Relaxed structures from a DFT study of the aqueous equilibrium [Ni(H3SiO4)(H2O)5]⁺ ⇌ [Ni(H3SiO4)(OH)(H2O)4] + H⁺; ligand, in any protonation state: silicate

They can include metastable forms and fragments. Learned potentials proposed many of the starting structures.

A dissolved species (13 H, 1 Ni, 9 O and 1 Si atoms, charge +1, triplet), relaxed in B3LYP-D4 in a continuum of water:
24
pbc="F F F"
Ni 0.691 -0.252 0.588
O -0.422 -0.67 -1.026
Si -1.687 0.157 -1.478
O -1.208 1.739 -1.702
O -2.484 -0.369 -2.82
O -2.823 0.101 -0.265
O 0.66 -2.299 1.126
O -1.011 0.03 1.811
O 0.747 1.826 0.201
O 1.884 0.117 2.287
O 2.453 -0.492 -0.554
H -1.815 0.097 1.244
H 0.104 2.018 -0.523
H 3.095 -1.119 -0.182
H 0.123 -2.778 0.473
H 2.767 0.468 2.086
H -2.017 -0.336 -3.669
H -3.633 0.628 -0.335
H -1.865 2.412 -1.934
H -0.974 0.862 2.309
H 1.53 -2.728 1.1
H 2.229 -0.847 -1.43
H 1.612 2.108 -0.137
H 2.042 -0.673 2.829

A dissolved species (13 H, 1 Ni, 9 O and 1 Si atoms, charge +1, triplet), relaxed in B3LYP-D4 in a continuum of water:
24
pbc="F F F"
Ni -0.55 0.716 -0.13
O 0.182 -1.06 -0.703
Si 1.207 -1.907 0.151
O 0.673 -2.28 1.685
O 2.541 -0.95 0.427
O 1.636 -3.358 -0.5
O -0.317 1.45 -2.097
O -0.801 0.091 1.878
O 1.346 1.502 0.372
O -2.511 0.024 -0.527
O -1.374 2.574 0.427
H 0.101 -3.056 1.789
H 3.222 -1.258 1.044
H 1.793 -3.399 -1.455
H -0.098 0.72 -2.699
H -1.111 1.863 -2.475
H -0.404 0.707 2.514
H -0.352 -0.771 2.031
H 1.97 0.738 0.422
H 1.692 2.076 -0.329
H -2.98 0.53 -1.21
H -2.448 -0.879 -0.88
H -1.071 3.321 -0.116
H -2.344 2.605 0.381

A dissolved species (13 H, 1 Ni, 9 O and 1 Si atoms, charge +1, triplet), relaxed in B3LYP-D4 in a continuum of water:
24
pbc="F F F"
Ni 0.819 -0.312 -0.348
O -1.125 0.073 -0.66
Si -2.142 0.433 0.495
O -3.673 0.785 0
O -2.13 -0.829 1.581
O -1.688 1.741 1.421
O 1.037 1.171 1.153
O 2.863 -0.782 -0.133
O 0.427 -1.703 1.192
O 0.714 -1.86 -1.782
O 1.352 1.063 -1.863
H 0.473 -2.616 0.869
H 1.377 -1.787 -2.488
H 0.162 1.572 1.36
H 0.549 1.511 -2.177
H 3.451 -0.301 -0.738
H -4.058 0.239 -0.702
H -2.59 -0.726 2.428
H -1.903 2.628 1.092
H -0.509 -1.569 1.478
H 3.207 -0.596 0.756
H 1.936 1.777 -1.558
H -0.144 -1.82 -2.234
H 1.596 1.908 0.859

A dissolved species (13 H, 1 Ni, 9 O and 1 Si atoms, charge +1, triplet), relaxed in B3LYP-D4 in a continuum of water:
24
pbc="F F F"
Ni -0.044 -0.873 -0.221
O -0.537 0.687 0.94
Si -0.041 2.166 0.685
O -0.613 3.292 1.742
O -0.425 2.766 -0.82
O 1.624 2.137 0.672
O 0.24 -2.056 1.507
O 2.017 -0.41 -0.213
O -2.083 -1.407 -0.371
O 0.371 -2.562 -1.414
O -0.199 0.238 -2.022
H -0.669 3.047 2.678
H -1.31 3.138 -0.948
H 2.11 2.933 0.41
H -0.122 -1.601 2.284
H -0.201 -2.921 1.489
H 2.107 0.518 0.114
H 2.496 -0.959 0.428
H -2.604 -0.901 0.273
H -2.277 -2.339 -0.178
H 0.173 -3.413 -0.991
H 1.307 -2.618 -1.666
H -0.361 1.188 -1.824
H -0.958 -0.048 -2.555

A dissolved species (11 H, 1 Ni, 8 O and 1 Si atoms, charge +1, triplet), relaxed in B3LYP-D4 in a continuum of water:
21
pbc="F F F"
Ni 0.642 0.914 0.393
O -0.726 0.727 -0.999
Si -1.697 -0.522 -1.083
O -2.654 -0.524 0.273
O -0.742 -1.889 -1.088
O -2.738 -0.567 -2.354
O -0.761 0.642 1.895
O 1.349 -1.017 0.418
O 1.944 1.703 -1.01
O 1.898 1.691 1.831
H 2.224 -1.11 0.006
H 2.89 1.525 -0.874
H 2.845 1.706 1.612
H -1.557 0.176 1.544
H -3.252 -1.265 0.451
H -2.37 -0.672 -3.244
H -1.154 -2.767 -1.089
H 1.746 1.395 -1.91
H 1.84 1.277 2.708
H -0.457 0.126 2.659
H 0.728 -1.549 -0.14

A dissolved species (13 H, 1 Ni, 9 O and 1 Si atoms, charge +1, triplet), relaxed in B3LYP-D4 in a continuum of water:
24
pbc="F F F"
Ni 0.764 -0.154 -0.49
O -2.277 1.303 0.905
Si -1.755 -0.096 1.653
O -0.087 0.062 1.423
O -2.088 0.001 3.261
O -2.209 -1.445 0.994
O 2.127 -1.527 0.31
O 2.118 1.353 0.034
O -0.558 -1.678 -0.935
O 1.668 -0.377 -2.356
O -0.51 1.348 -1.2
H -3.23 1.442 0.801
H 0.388 0.752 1.915
H -2.044 0.868 3.692
H -1.289 -1.674 -0.205
H 2.252 -2.308 -0.252
H 1.827 -1.875 1.166
H 2.008 2.173 -0.474
H 3.053 1.109 -0.065
H -1.02 -1.528 -1.775
H 1.928 0.462 -2.771
H 1.109 -0.824 -3.013
H -0.921 1.132 -2.052
H -1.257 1.48 -0.567

A dissolved species with 12 outer waters (37 H, 1 Ni, 21 O and 1 Si atoms, charge +1, triplet), relaxed in B3LYP-D4 in a continuum of water:
60
pbc="F F F"
Ni -0.848 0.361 -0.522
O 0.096 -1.361 -1.163
Si 1.33 -1.985 -0.336
O 0.854 -2.531 1.149
O 2.413 -0.779 -0.043
O 2.022 -3.247 -1.123
O -1.288 1.014 -2.472
O -0.505 -0.112 1.51
O 1.001 1.384 -0.708
O -2.728 -0.589 -0.363
O -1.872 2.115 0.144
H 0.159 -3.241 1.154
H 3.072 -0.861 0.704
H 2.3 -3.069 -2.057
H -0.953 0.397 -3.151
H -2.253 1.11 -2.593
H 0.06 0.551 1.996
H -0.083 -0.992 1.628
H 1.661 0.729 -0.36
H 1.237 1.47 -1.67
H -3.385 -0.067 -0.868
H -2.694 -1.483 -0.776
H -1.21 2.812 0.357
H -2.306 1.897 1.002
O 3.226 0.943 3.743
H 3.814 1.708 3.838
H 2.363 1.316 3.429
O 1.789 1.385 -3.31
H 1.488 2.136 -3.844
H 1.291 0.614 -3.654
O -2.745 1.083 2.565
H -2.092 0.393 2.308
H -3.6 0.631 2.639
O -1.959 -3.022 -1.302
H -2.109 -3.403 -2.18
H -1.128 -2.464 -1.368
O 0.406 3.549 0.755
H 0.765 4.418 0.522
H 0.809 2.894 0.133
O -3.905 1.543 -1.739
H -4.726 2.006 -1.966
H -3.44 2.102 -1.086
O 2.642 -2.566 -3.702
H 3.443 -2.022 -3.749
H 1.897 -1.937 -3.847
O 4.106 -0.942 1.99
H 3.834 -0.232 2.629
H 5.017 -0.726 1.74
O -1.273 2.181 4.629
H -1.933 1.846 3.978
H -1.517 3.106 4.785
O -1.124 -4.384 0.943
H -1.79 -4.307 1.643
H -1.552 -4.009 0.136
O 0.335 -0.98 -3.736
H 0.216 -1.216 -2.762
H -0.283 -1.528 -4.241
O 0.797 1.807 2.864
H 0.739 2.55 2.221
H 0.121 2.007 3.558

A dissolved species (12 H, 1 Ni, 9 O and 1 Si atoms, triplet), relaxed in B3LYP-D4 in a continuum of water:
23
pbc="F F F"
Ni 0.703 0.336 0.352
O -0.226 -0.207 -1.376
Si -1.674 -0.851 -1.256
O -2.327 -1.433 -2.663
O -2.714 0.391 -0.816
O -1.745 -2.048 -0.131
O -0.014 -1.135 1.534
O -0.891 1.703 0.794
O 1.58 1.898 -0.843
O 2.395 -0.889 -0.143
O 1.785 1.154 2.008
H 2.536 1.793 -0.974
H 2.422 -1.649 0.461
H -0.468 -0.748 2.296
H 2.058 0.459 2.628
H -1.135 1.686 1.733
H -1.935 -2.237 -3.032
H -3.608 0.15 -0.53
H -1.091 -1.793 0.622
H 1.187 1.72 -1.714
H -1.684 1.369 0.311
H 2.607 1.608 1.761
H 2.24 -1.277 -1.02

A dissolved species (10 H, 1 Ni, 8 O and 1 Si atoms, triplet), relaxed in B3LYP-D4 in a continuum of water:
20
pbc="F F F"
Ni 0.592 0.314 1.29
O 1.012 -0.841 -0.286
Si 0.257 -0.779 -1.67
O 0.746 -1.832 -2.84
O -1.37 -1.005 -1.374
O 0.484 0.727 -2.335
O 0.964 1.311 2.902
O -1.484 0.205 1.067
O 0.809 2.046 0.061
O 0.669 -1.457 2.468
H 0.607 -2.778 -2.685
H -2 -0.967 -2.109
H 0.004 0.982 -3.137
H 0.989 2.262 2.725
H -1.904 1.079 1.043
H -1.681 -0.211 0.193
H 0.656 1.805 -0.882
H 0.178 2.755 0.263
H 0.289 -2.219 2.001
H 0.183 -1.398 3.306

A dissolved species (12 H, 1 Ni, 9 O and 1 Si atoms, triplet), relaxed in B3LYP-D4 in a continuum of water:
23
pbc="F F F"
Ni 0.725 0.279 0.339
O -0.294 -0.366 -1.305
Si -1.722 -1.015 -1.052
O -2.425 -1.757 -2.356
O -2.718 0.255 -0.569
O -1.728 -2.174 0.11
O 0.076 -1.14 1.622
O -0.851 1.62 0.897
O 1.499 1.824 -0.942
O 2.383 -0.953 -0.229
O 1.936 1.175 1.868
H 2.463 1.809 -1.052
H 2.515 -1.655 0.43
H -0.335 -0.715 2.388
H 1.922 0.62 2.665
H -1.651 1.292 0.42
H -2.595 -1.208 -3.136
H -3.598 0.032 -0.231
H -1.042 -1.874 0.816
H 1.142 1.619 -1.822
H -0.688 2.51 0.547
H 2.874 1.24 1.628
H 2.112 -1.42 -1.036

A dissolved species (12 H, 1 Ni, 9 O and 1 Si atoms, triplet), relaxed in B3LYP-D4 in a continuum of water:
23
pbc="F F F"
Ni -0.084 -0.622 -0.51
O 0.562 0.088 1.25
Si 0.423 1.667 1.514
O 1.158 2.129 2.946
O -1.256 1.88 1.747
O 0.939 2.617 0.338
O -0.747 -2.366 0.516
O -0.799 -1.53 -2.292
O -2.012 0.234 -0.26
O 1.795 -1.56 -0.851
O 0.48 1.077 -1.605
H 0.922 1.609 3.727
H -1.569 2.797 1.739
H -0.459 -2.252 1.437
H -0.321 -3.187 0.219
H -0.852 -0.898 -3.027
H -0.23 -2.246 -2.618
H -2.658 -0.435 0.015
H -1.931 0.86 0.507
H 2.22 -1.287 -1.681
H 2.4 -1.266 -0.15
H 0.726 1.786 -0.864
H 1.296 0.907 -2.098

A dissolved species (10 H, 1 Ni, 8 O and 1 Si atoms, triplet), relaxed in B3LYP-D4 in a continuum of water:
20
pbc="F F F"
Ni -0.731 0.516 -0.562
O -0.604 -1.349 0.156
Si 0.3 -1.557 1.45
O 1.879 -1.243 0.982
O -0.123 -0.543 2.675
O 0.358 -3.095 2.053
O -1.136 1.318 1.187
O 1.326 0.821 -0.728
O -1.259 2.307 -1.545
O -0.989 -0.362 -2.457
H 2.553 -1.17 1.675
H -0.437 -3.427 2.497
H -0.898 2.255 1.237
H -0.525 0.291 2.254
H 1.746 0.112 -0.18
H 1.655 0.685 -1.631
H -1.122 3.095 -0.994
H -0.79 2.489 -2.376
H -0.609 0.109 -3.217
H -0.595 -1.249 -2.475

A dissolved species (10 H, 1 Ni, 8 O and 1 Si atoms, triplet), relaxed in B3LYP-D4 in a continuum of water:
20
pbc="F F F"
Ni -0.423 -0.019 -0.378
O 1.562 0.354 0.121
Si 1.32 -0.519 1.458
O 1.055 0.465 2.798
O -0.053 -1.32 1.2
O 2.633 -1.433 1.925
O -2.445 -0.553 -0.694
O 0.053 -1.455 -1.872
O -0.554 1.464 -1.882
O -1.124 1.443 1.05
H 1.769 1.077 3.031
H 3.032 -1.983 1.235
H -2.674 -0.727 -1.621
H -3.069 0.13 -0.401
H 0.942 -1.29 -2.226
H 0.111 -2.336 -1.466
H -0.906 1.142 -2.727
H 0.324 1.822 -2.094
H -1.025 2.35 0.718
H -0.529 1.388 1.826

A dissolved species (12 H, 1 Ni, 9 O and 1 Si atoms, triplet), relaxed in B3LYP-D4 in a continuum of water:
23
pbc="F F F"
Ni 0.747 0.266 -0.061
O -0.639 -1.18 -0.093
Si -2.143 -0.839 0.373
O -2.693 -2.014 1.443
O -2.261 0.653 0.967
O -3.249 -0.967 -0.881
O 0.163 0.811 1.908
O -0.598 1.789 -0.674
O 1.258 -0.163 -2.074
O 2.173 -1.105 0.705
O 2.287 1.722 -0.007
H -2.07 -2.256 2.143
H -3.242 -1.806 -1.363
H -0.839 0.836 1.736
H 0.423 1.718 2.131
H -1.391 1.491 -0.107
H -0.873 1.697 -1.599
H 2.194 -0.375 -2.219
H 0.772 -0.958 -2.35
H 1.758 -1.983 0.739
H 2.964 -1.221 0.153
H 3.16 1.403 -0.287
H 2.099 2.482 -0.582

A dissolved species with 12 outer waters (36 H, 1 Ni, 21 O and 1 Si atoms, triplet), relaxed in B3LYP-D4 in a continuum of water:
59
pbc="F F F"
Ni 0.654 0.282 0.108
O -0.412 -0.502 -1.503
Si -1.897 -1.061 -1.25
O -2.545 -1.815 -2.572
O -2.863 0.245 -0.934
O -1.919 -2.126 -0.002
O -0.024 -1.141 1.426
O -0.995 1.578 0.608
O 1.432 1.793 -1.17
O 2.378 -0.957 -0.32
O 1.686 1.249 1.644
H 2.409 1.689 -1.225
H 2.472 -1.583 0.439
H -0.439 -0.667 2.166
H 2.242 0.769 2.296
H -1.177 1.398 1.564
H -2.005 -2.567 -2.931
H -3.813 0.079 -0.701
H -1.195 -1.841 0.664
H 1.085 1.688 -2.086
H -1.793 1.272 0.116
H 2.079 2.14 1.489
H 2.172 -1.508 -1.111
O 0.038 1.204 -3.463
H -0.213 0.499 -2.797
H 0.52 0.736 -4.16
O 2.89 -0.274 3.59
H 2.72 -1.134 3.123
H 3.832 -0.261 3.817
O 2.44 3.84 1.223
H 1.526 4.058 0.912
H 3 3.929 0.437
O -0.827 -3.768 -3.392
H -0.808 -3.906 -4.351
H 0.017 -3.302 -3.182
O 2.136 -2.304 2.026
H 1.19 -1.907 1.861
H 2.029 -3.249 2.206
O 1.301 -2.16 -2.569
H 0.614 -1.502 -2.232
H 1.693 -1.747 -3.353
O -0.162 4.207 0.424
H -0.517 3.287 0.476
H -0.698 4.719 1.048
O 0.816 0.929 4.989
H 1.586 0.501 4.548
H 1.112 1.83 5.187
O -1.269 0.865 3.22
H -2.091 0.867 3.731
H -0.533 0.942 3.88
O -5.253 -2.27 -2.44
H -5.659 -2.005 -3.279
H -4.282 -2.148 -2.574
O -5.454 -0.394 -0.442
H -5.52 -1.059 -1.173
H -6.075 0.31 -0.683
O 4.096 1.1 -0.921
H 3.661 0.248 -0.685
H 4.612 0.908 -1.719
